Relaxed structures: Immm Nb3B4(001) on R-3 In6WO12(12-3-1)

8 cells of Nb3B4(001) on 1 of In6WO12(12-3-1), with [100] along [1-10-1]; the film is strained by −0.5% and −3.8% in the plane and +1.2% along its normal. The learned potential PET-MAD placed the film on the substrate, for up to three pairs of terminations. DFT then relaxed up to 6 Å on each side of the interface, with the rest of the substrate held and the rest of the film rigid, and the same atoms of each slab alone.

The interface (64 B, 42 In, 48 Nb, 84 O and 7 W atoms), relaxed in r2SCAN+rVV10:
245
Lattice="6.2417 0 0 -2.9482 12.711 0 0 0 48" pbc="T T F"
O 5.313 1.562 7.098
O 2.063 0.009 7.283
O 1.967 10.761 7.402
O 2.06 3.166 7.564
O 1.518 7.825 7.745
O -0.971 8.736 7.691
In 3.368 1.566 7.946
In 3.235 12.528 7.91
O 0.679 5.397 8.13
O 4.441 6.34 8.125
In 3.173 9.209 8.083
In 0.099 3.088 8.228
In 2.897 4.907 8.334
W -0.092 7.149 8.281
In 0.049 11.086 8.26
O 4.413 3.461 8.901
O -2.019 10.922 8.948
O 4.152 0.011 9.218
O 0.568 1.261 9.434
O 0.017 7.38 10.077
O 3.108 8.692 10.124
O 2.845 5.299 10.396
O 0.187 10.427 10.455
O 0.373 3.503 10.695
O 2.759 2.209 10.752
In 4.437 3.539 11.034
In -1.866 10.454 11.013
In 3.959 7.041 11.075
W 1.108 1.594 11.175
In 0.981 5.431 11.339
In 1.084 12.427 11.256
In 1.324 9.022 11.404
O -1.287 12.551 11.48
O 5.418 1.33 11.751
O -1.075 5.567 11.85
O 2.508 10.824 11.881
O 2.037 7.22 12.173
O -1.365 8.629 12.256
O 1.348 2.013 13.041
O 4.108 3.405 13.1
O 0.849 12.514 13.407
O 1.089 5.033 13.451
O 0.811 9.428 13.592
O -1.622 10.76 13.828
In 4.968 1.659 13.91
In -0.943 5.086 14.008
In 2.341 10.97 13.993
W -0.983 8.967 14.118
In 1.925 0.137 14.228
In 1.935 6.965 14.242
In 2.257 3.564 14.326
O -0.344 7.174 14.408
O 3.465 8.506 14.644
O 6.135 0.19 14.785
O 3.428 5.421 14.828
O 3.117 1.819 15.136
O -0.365 3.21 15.194
O -0.617 9.305 15.978
O 2.143 10.696 16.036
O 1.831 7.094 16.344
O -0.876 12.325 16.387
O 1.794 4.008 16.528
O -0.639 5.34 16.764
In 3.002 8.95 16.847
In 3.324 5.55 16.93
In 3.334 12.378 16.944
W 0 3.548 17.054
In 2.918 1.545 17.179
In -0.04 7.429 17.165
O 0.639 1.755 17.345
In 0.291 10.856 17.262
O 4.448 3.087 17.58
O 4.17 7.481 17.722
O 4.41 0.001 17.765
O 1.151 9.11 18.073
O -2.331 10.501 18.131
O 0.365 3.885 18.914
O 3.125 5.277 18.972
O 2.814 1.674 19.28
O 0.107 6.905 19.323
O -0.172 11.3 19.465
O -2.605 12.632 19.7
In 3.985 3.531 19.783
In 4.307 0.131 19.866
In 4.316 6.958 19.88
W -1.965 10.839 19.991
In 0.943 2.009 20.101
In 0.952 8.836 20.115
In 1.274 5.436 20.198
O -1.326 9.046 20.281
O 2.482 10.378 20.517
O 5.152 2.062 20.658
O 2.445 7.293 20.701
O 2.134 3.691 21.009
O 4.894 5.082 21.067
O -1.607 11.191 21.883
O 1.208 12.591 21.928
O 0.869 8.958 22.194
O 1.091 1.451 22.309
O 0.785 5.918 22.403
O -1.637 7.21 22.695
In 2.015 10.809 22.682
In 5.251 1.584 22.799
In 2.367 7.429 22.779
W -0.949 5.397 22.909
In -0.996 9.317 23.009
In 1.995 3.351 23.058
In 2.341 0.007 23.177
O -0.387 3.611 23.167
O 3.433 4.996 23.425
O 3.199 9.423 23.608
O 3.44 1.855 23.852
O 0.291 10.953 23.969
O 2.665 12.603 24.291
O -0.603 5.638 24.827
O 2.041 7.197 24.805
O 1.729 3.596 25.106
O -0.863 8.834 25.092
O 1.787 0.064 25.316
In 3.048 5.447 25.523
In 3.302 8.765 25.67
In 0.164 7.274 25.994
In -0.059 10.714 26.046
W 3.318 12.479 25.995
In 2.943 2.008 26.066
In -0.005 3.936 26.224
O -2.441 10.733 26.486
O 4.042 3.986 26.624
O 4.096 7.043 26.75
O -0.076 1.444 26.849
O 1.652 8.963 26.974
O 1.721 12.092 27.008
O 1.555 5.833 27.069
Nb 4.558 1.092 28.503
Nb 1.506 10.558 28.549
Nb 1.357 1.163 28.578
Nb 4.567 4.25 28.634
Nb 1.44 4.376 28.635
Nb -1.614 7.442 28.596
Nb 1.493 7.46 28.59
Nb -1.591 10.657 28.581
B 2.986 2.699 29.439
B -0.008 12.248 29.425
B -0.139 2.716 29.491
B -0.101 5.878 29.496
B 3.066 5.887 29.515
B 3.095 9.049 29.451
B -0.043 9.053 29.463
B 3.12 12.228 29.45
B -1.589 9.083 30.349
B -1.551 12.244 30.308
B 1.562 12.25 30.302
B 1.438 2.679 30.364
B 4.55 2.693 30.361
B 1.484 5.869 30.389
B 4.61 5.873 30.376
B 1.534 9.057 30.376
Nb -0.146 1.105 31.275
Nb 2.986 1.112 31.276
Nb -0.094 4.283 31.304
Nb 3.022 4.281 31.294
Nb -0.042 7.469 31.293
Nb 3.071 7.481 31.292
Nb 0.004 10.655 31.271
Nb 3.105 10.652 31.273
B 1.445 2.69 32.205
B 4.562 2.696 32.203
B 1.488 5.88 32.209
B 4.609 5.881 32.216
B -1.592 9.067 32.2
B 1.532 9.062 32.201
B -1.549 12.236 32.189
B 1.57 12.237 32.193
B -0.12 2.693 33.169
B 3.001 2.699 33.169
B -0.074 5.879 33.175
B 3.046 5.879 33.169
B -0.03 9.062 33.167
B 3.09 9.064 33.165
B 0.011 12.238 33.154
B 3.132 12.235 33.151
Nb 1.419 1.113 33.931
Nb 4.54 1.113 33.931
Nb 1.463 4.291 33.931
Nb 4.584 4.291 33.931
Nb -1.615 7.469 33.931
Nb 1.506 7.469 33.931
Nb -1.572 10.646 33.931
Nb 1.549 10.646 33.931
Nb -0.119 2.702 35.772
Nb 3.002 2.702 35.772
Nb -0.076 5.88 35.772
Nb 3.045 5.88 35.772
Nb -0.033 9.057 35.772
Nb 3.088 9.057 35.772
Nb 0.01 12.235 35.772
Nb 3.131 12.235 35.772
B 1.418 1.114 36.526
B 4.539 1.114 36.526
B 1.461 4.292 36.526
B 4.582 4.292 36.526
B -1.616 7.469 36.526
B 1.504 7.469 36.526
B -1.573 10.647 36.526
B 1.548 10.647 36.526
B -0.144 1.113 37.483
B 2.977 1.113 37.483
B -0.101 4.29 37.483
B 3.02 4.29 37.483
B -0.057 7.468 37.483
B 3.063 7.468 37.483
B -0.014 10.646 37.483
B 3.107 10.646 37.483
Nb 1.438 2.702 38.388
Nb 4.559 2.702 38.388
Nb 1.482 5.88 38.388
Nb 4.602 5.88 38.388
Nb -1.596 9.057 38.388
Nb 1.525 9.057 38.388
Nb -1.553 12.235 38.388
Nb 1.568 12.235 38.388
B -0.143 1.112 39.304
B 2.977 1.112 39.304
B -0.1 4.29 39.304
B 3.021 4.29 39.304
B -0.057 7.467 39.304
B 3.064 7.467 39.304
B -0.014 10.645 39.304
B 3.107 10.645 39.304
B 1.417 1.109 40.251
B 4.538 1.109 40.251
B 1.46 4.287 40.251
B 4.581 4.287 40.251
B -1.617 7.465 40.251
B 1.504 7.465 40.251
B -1.574 10.643 40.251
B 1.547 10.643 40.251
Nb -0.121 2.701 40.977
Nb 3 2.701 40.977
Nb -0.078 5.879 40.977
Nb 3.043 5.879 40.977
Nb -0.035 9.057 40.977
Nb 3.086 9.057 40.977
Nb 0.009 12.235 40.977
Nb 3.129 12.235 40.977

The strained slab of Immm Nb3B4(001) alone (64 B and 48 Nb atoms), relaxed in r2SCAN+rVV10:
112
Lattice="6.2417 0 0 -2.9482 12.711 0 0 0 25.6" pbc="T T F"
Nb 1.466 1.109 6.631
Nb 4.588 1.109 6.631
Nb 1.51 4.287 6.631
Nb 4.63 4.286 6.631
Nb -1.569 7.464 6.631
Nb 1.553 7.464 6.631
Nb -1.525 10.642 6.631
Nb 1.595 10.642 6.631
B -0.073 2.698 7.379
B 3.048 2.697 7.379
B -0.03 5.875 7.379
B 3.091 5.875 7.379
B 0.014 9.053 7.379
B 3.135 9.053 7.379
B 0.057 12.231 7.379
B 3.178 12.231 7.379
B 1.488 2.697 8.285
B 4.609 2.697 8.285
B 1.531 5.875 8.285
B 4.652 5.875 8.285
B -1.547 9.053 8.285
B 1.574 9.053 8.285
B -1.504 12.231 8.285
B 1.617 12.231 8.285
Nb -0.094 1.109 9.235
Nb 3.027 1.109 9.235
Nb -0.051 4.286 9.235
Nb 3.07 4.286 9.235
Nb -0.008 7.464 9.235
Nb 3.113 7.464 9.235
Nb 0.035 10.642 9.235
Nb 3.156 10.642 9.235
B 1.488 2.698 10.148
B 4.609 2.698 10.148
B 1.531 5.875 10.148
B 4.652 5.875 10.148
B -1.547 9.053 10.148
B 1.574 9.053 10.148
B -1.504 12.231 10.148
B 1.617 12.231 10.148
B -0.073 2.697 11.102
B 3.048 2.697 11.102
B -0.029 5.875 11.102
B 3.091 5.875 11.102
B 0.014 9.053 11.102
B 3.135 9.053 11.102
B 0.057 12.231 11.102
B 3.178 12.231 11.102
Nb 1.466 1.109 11.879
Nb 4.587 1.109 11.879
Nb 1.509 4.286 11.879
Nb 4.63 4.286 11.879
Nb -1.568 7.464 11.879
Nb 1.553 7.464 11.879
Nb -1.525 10.642 11.879
Nb 1.596 10.642 11.879
Nb -0.072 2.698 13.72
Nb 3.048 2.698 13.72
Nb -0.029 5.875 13.72
Nb 3.092 5.875 13.72
Nb 0.014 9.053 13.72
Nb 3.135 9.053 13.72
Nb 0.057 12.231 13.72
Nb 3.178 12.231 13.72
B 1.465 1.109 14.474
B 4.586 1.109 14.474
B 1.508 4.287 14.474
B 4.629 4.287 14.474
B -1.57 7.465 14.474
B 1.551 7.465 14.474
B -1.526 10.643 14.474
B 1.594 10.643 14.474
B -0.097 1.108 15.431
B 3.024 1.108 15.431
B -0.054 4.286 15.431
B 3.067 4.286 15.431
B -0.011 7.464 15.431
B 3.11 7.464 15.431
B 0.032 10.642 15.431
B 3.153 10.642 15.431
Nb 1.485 2.697 16.337
Nb 4.606 2.697 16.337
Nb 1.528 5.875 16.337
Nb 4.649 5.875 16.337
Nb -1.549 9.053 16.337
Nb 1.572 9.053 16.337
Nb -1.506 12.231 16.337
Nb 1.615 12.231 16.337
B -0.097 1.107 17.253
B 3.024 1.107 17.253
B -0.054 4.285 17.253
B 3.067 4.285 17.253
B -0.01 7.463 17.253
B 3.111 7.463 17.253
B 0.033 10.641 17.253
B 3.154 10.641 17.253
B 1.464 1.105 18.199
B 4.585 1.105 18.199
B 1.507 4.283 18.199
B 4.628 4.283 18.199
B -1.571 7.46 18.199
B 1.55 7.46 18.199
B -1.527 10.638 18.199
B 1.594 10.638 18.199
Nb -0.074 2.697 18.925
Nb 3.047 2.697 18.925
Nb -0.031 5.875 18.925
Nb 3.09 5.875 18.925
Nb 0.012 9.052 18.925
Nb 3.133 9.052 18.925
Nb 0.055 12.23 18.925
Nb 3.176 12.23 18.925

The interface (64 B, 42 In, 48 Nb, 84 O and 7 W atoms), relaxed in r2SCAN+rVV10:
245
Lattice="6.2417 0 0 -2.9482 12.711 0 0 0 48" pbc="T T F"
O -0.431 6.376 6.748
O 5.172 1.593 7.671
O 1.932 10.654 7.834
O 2.104 3.28 7.932
O 1.593 7.755 8.048
O -0.891 8.849 8.06
W -0.068 7.033 8.285
In 3.256 9.074 8.408
In 2.853 12.508 8.517
In 0.138 3.16 8.611
In 2.863 5.114 8.723
In 0.065 10.639 8.731
In 3.344 1.875 8.84
O 4.224 6.687 8.914
O 0.657 5.328 8.968
O -1.967 11.101 9.104
O 4.473 3.673 9.284
O 0.896 12.63 9.467
O 0.83 1.267 9.597
O 0.077 7.435 10.474
O 3.109 8.874 10.467
O 2.822 5.248 10.82
O 0.093 10.404 10.843
O 2.838 2.135 11.01
O 0.363 3.426 11.139
In 4.123 7.124 11.181
In 4.28 3.759 11.387
In -1.958 10.511 11.369
W 1 1.67 11.508
In 0.913 5.644 11.526
In 0.893 12.363 11.592
In 1.245 8.908 11.688
O -1.31 12.569 11.81
O 5.471 1.137 11.897
O -1.094 5.585 12.18
O 2.408 10.864 12.168
O 2.165 7.231 12.487
O -1.398 8.668 12.583
O 1.348 2.013 13.339
O 4.108 3.405 13.397
O 1.089 5.033 13.748
O 0.849 12.514 13.705
O 0.811 9.428 13.89
O -1.622 10.76 14.125
In 4.968 1.659 14.208
In -0.943 5.086 14.305
In 2.341 10.97 14.291
W -0.983 8.967 14.416
In 1.925 0.137 14.526
In 1.935 6.965 14.54
In 2.257 3.564 14.623
O -0.344 7.174 14.706
O 3.465 8.506 14.942
O 6.135 0.19 15.083
O 3.428 5.421 15.126
O 3.117 1.819 15.434
O -0.365 3.21 15.492
O -0.617 9.305 16.276
O 2.143 10.696 16.334
O 1.831 7.094 16.642
O -0.876 12.325 16.685
O 1.794 4.008 16.826
O -0.639 5.34 17.062
In 3.002 8.95 17.144
In 3.324 5.55 17.227
In 3.334 12.378 17.242
W 0 3.548 17.352
In 2.918 1.545 17.477
In -0.04 7.429 17.462
O 0.639 1.755 17.642
In 0.291 10.856 17.56
O 4.448 3.087 17.878
O 4.17 7.481 18.019
O 4.41 0.001 18.063
O 1.151 9.11 18.37
O -2.331 10.501 18.428
O 0.365 3.885 19.212
O 3.125 5.277 19.27
O 2.814 1.674 19.578
O 0.107 6.905 19.621
O -0.172 11.3 19.762
O -2.605 12.632 19.998
In 3.985 3.531 20.081
In 4.307 0.131 20.164
In 4.316 6.958 20.178
W -1.965 10.839 20.288
In 0.943 2.009 20.399
In 0.952 8.836 20.413
In 1.274 5.436 20.496
O -1.326 9.046 20.579
O 2.482 10.378 20.814
O 5.152 2.062 20.956
O 2.445 7.293 20.999
O 2.134 3.691 21.307
O 4.894 5.082 21.365
O -1.586 11.17 22.167
O 1.282 12.58 22.252
O 0.885 8.98 22.494
O 1.058 1.412 22.582
O 0.772 6.005 22.768
O -1.627 7.239 22.898
In 2.051 10.754 23.028
In 5.257 1.653 23.128
In 2.386 7.479 23.116
W -0.956 5.444 23.169
In -0.98 9.307 23.35
In 1.935 3.36 23.357
O -0.275 3.687 23.352
In -0.59 12.703 23.406
O 3.406 4.973 23.59
O 3.362 1.87 24.004
O 3.25 9.35 24.011
O 0.252 10.978 24.284
O 2.873 12.043 24.571
O -0.905 5.608 25.131
O 2.106 7.189 25.15
O 5.662 1.796 25.332
O -0.632 8.712 25.368
O 1.854 3.678 25.454
O 1.879 0.288 25.604
In 3.106 5.442 25.687
W 0.093 0.146 26.08
In 3.244 1.982 26.23
In 3.546 8.614 26.202
In 0.108 10.501 26.361
In 0.03 3.615 26.503
In 0.054 6.997 26.488
O 1.83 12.703 27.248
O 1.885 9.492 27.277
O -2.395 11.339 27.255
O 0.565 1.547 27.484
O 3.627 4.532 27.457
O 1.938 6.368 27.476
Nb 2.007 7.968 28.835
Nb 2.11 11.116 28.76
Nb 5.077 1.548 28.854
Nb 2.07 4.847 28.878
Nb 5.059 4.756 28.888
Nb -1.107 11.105 28.899
Nb 1.937 1.623 28.985
Nb -1.128 7.958 28.981
B 3.537 3.136 29.825
B 0.412 3.232 29.807
B 0.428 6.36 29.806
B 3.571 6.395 29.837
B 3.577 9.543 29.794
B 0.476 9.558 29.775
B -2.61 12.7 29.848
B 0.511 12.703 29.76
B 1.916 0.003 30.673
B 5.015 0.006 30.662
B 1.968 3.187 30.701
B 5.093 3.194 30.685
B -1.113 6.362 30.686
B 1.994 6.364 30.679
B -1.083 9.547 30.681
B 2.028 9.561 30.662
Nb 0.368 1.603 31.611
Nb 3.507 1.588 31.635
Nb 0.427 4.78 31.628
Nb 3.543 4.775 31.611
Nb 0.464 7.965 31.603
Nb 3.57 7.959 31.609
Nb 0.503 11.133 31.612
Nb 3.611 11.133 31.608
B 1.918 0.006 32.529
B 5.036 0.006 32.527
B 1.962 3.186 32.534
B 5.084 3.19 32.533
B -1.118 6.368 32.532
B 2.001 6.369 32.53
B -1.076 9.549 32.526
B 2.042 9.55 32.526
B 0.352 0.011 33.489
B 3.477 0.007 33.5
B 0.398 3.186 33.5
B 3.521 3.189 33.495
B 0.444 6.369 33.493
B 3.561 6.366 33.49
B 0.484 9.547 33.493
B 3.601 9.543 33.494
Nb 1.937 1.6 34.26
Nb 5.058 1.6 34.26
Nb 1.981 4.778 34.26
Nb 5.101 4.778 34.26
Nb -1.097 7.956 34.26
Nb 2.024 7.956 34.26
Nb -1.054 11.133 34.26
Nb 2.067 11.133 34.26
Nb 0.356 0.011 36.101
Nb 3.476 0.011 36.101
Nb 0.399 3.189 36.101
Nb 3.52 3.189 36.101
Nb 0.442 6.367 36.101
Nb 3.563 6.367 36.101
Nb 0.485 9.544 36.101
Nb 3.606 9.544 36.101
B 1.936 1.601 36.855
B 5.057 1.601 36.855
B 1.979 4.779 36.855
B 5.1 4.779 36.855
B -1.099 7.956 36.855
B 2.022 7.956 36.855
B -1.055 11.134 36.855
B 2.066 11.134 36.855
B 0.374 1.6 37.812
B 3.495 1.6 37.812
B 0.417 4.778 37.812
B 3.538 4.778 37.812
B 0.46 7.955 37.812
B 3.581 7.955 37.812
B 0.504 11.133 37.812
B 3.624 11.133 37.812
Nb 1.913 0.011 38.718
Nb 5.034 0.011 38.718
Nb 1.956 3.189 38.718
Nb 5.077 3.189 38.718
Nb -1.121 6.367 38.718
Nb 2 6.367 38.718
Nb -1.078 9.544 38.718
Nb 2.043 9.544 38.718
B 0.374 1.599 39.633
B 3.495 1.599 39.633
B 0.418 4.777 39.633
B 3.538 4.777 39.633
B 0.461 7.954 39.633
B 3.582 7.954 39.633
B 0.504 11.132 39.633
B 3.625 11.132 39.633
B 1.935 1.596 40.58
B 5.056 1.596 40.58
B 1.978 4.774 40.58
B 5.099 4.774 40.58
B -1.099 7.952 40.58
B 2.021 7.952 40.58
B -1.056 11.13 40.58
B 2.065 11.13 40.58
Nb 0.354 0.011 41.306
Nb 3.474 0.011 41.306
Nb 0.397 3.188 41.306
Nb 3.518 3.188 41.306
Nb 0.44 6.366 41.306
Nb 3.561 6.366 41.306
Nb 0.483 9.544 41.306
Nb 3.604 9.544 41.306
